Relaxed structures from a DFT study of Ni(CO)4 adsorbed on Al/Ni-terminated NiAl(110) precovered with 2.1 C2H5 per nm²

They can include metastable forms and reference structures, such as a clean host or a free molecule. Learned potentials proposed many of the starting structures, and made any amorphous part.

A slab (Al32C4H10Ni32), relaxed in rev-vdW-DF2 with the first 32 atoms held:
78
Lattice="9.9787 0 0 -3.3262 9.408 0 0 0 25" pbc="T T F"
Ni 0 0 6
Al 2.495 0 6
Ni 4.989 0 6
Al 7.484 0 6
Al -0.832 2.352 6
Ni 1.663 2.352 6
Al 4.158 2.352 6
Ni 6.652 2.352 6
Ni -1.663 4.704 6
Al 0.832 4.704 6
Ni 3.326 4.704 6
Al 5.821 4.704 6
Al -2.495 7.056 6
Ni 0 7.056 6
Al 2.495 7.056 6
Ni 4.989 7.056 6
Al 0.832 1.176 8.037
Ni 3.326 1.176 8.037
Al 5.821 1.176 8.037
Ni 8.316 1.176 8.037
Ni 0 3.528 8.037
Al 2.495 3.528 8.037
Ni 4.989 3.528 8.037
Al 7.484 3.528 8.037
Al -0.832 5.88 8.037
Ni 1.663 5.88 8.037
Al 4.158 5.88 8.037
Ni 6.653 5.88 8.037
Ni -1.663 8.232 8.037
Al 0.832 8.232 8.037
Ni 3.326 8.232 8.037
Al 5.821 8.232 8.037
Ni 1.657 2.355 10.043
Al 4.155 2.371 10.029
Ni -1.663 4.737 10.009
Ni 3.304 4.708 10.026
Al 5.815 4.71 10.032
Al 2.461 7.039 10.023
Ni 4.968 7.04 9.999
Al 2.473 0.006 10.069
Ni 4.994 0.019 10.068
Al 7.47 0.015 10.076
Ni 9.961 0.041 10.068
Ni 6.633 2.34 10.081
Al 9.126 2.365 10.08
Al 0.817 4.714 10.056
Al -2.503 7.094 10.092
Ni -0.049 7.084 10.062
Ni 3.379 1.239 11.935
Ni 4.973 3.546 11.945
Ni 3.278 8.122 11.921
Ni 0.006 3.556 11.997
Ni 1.636 5.874 11.985
Ni 6.609 5.864 11.965
Al 5.778 8.188 12.033
Ni 8.32 1.199 12.053
Al 7.489 3.593 12.087
Al 0.834 8.226 12.104
Ni -1.658 8.344 12.145
Al 0.831 1.198 12.182
Al 2.489 3.54 12.184
Al -0.86 5.901 12.164
Al 4.138 5.858 12.178
Al 5.818 1.2 12.276
H 8.059 0.944 13.975
C 6.933 1 14.033
C -2.02 9.175 14.043
H 0.672 0.671 14.242
H -2.67 8.365 14.415
H 3.337 9.402 14.396
H 3.202 0.725 14.585
H 6.903 3.079 14.756
H -0.172 8.388 14.911
C -0.774 9.309 14.925
C 6.566 2.075 15.067
H 5.477 2.144 15.211
H 2.272 0.101 15.975
H 7.027 1.862 16.046
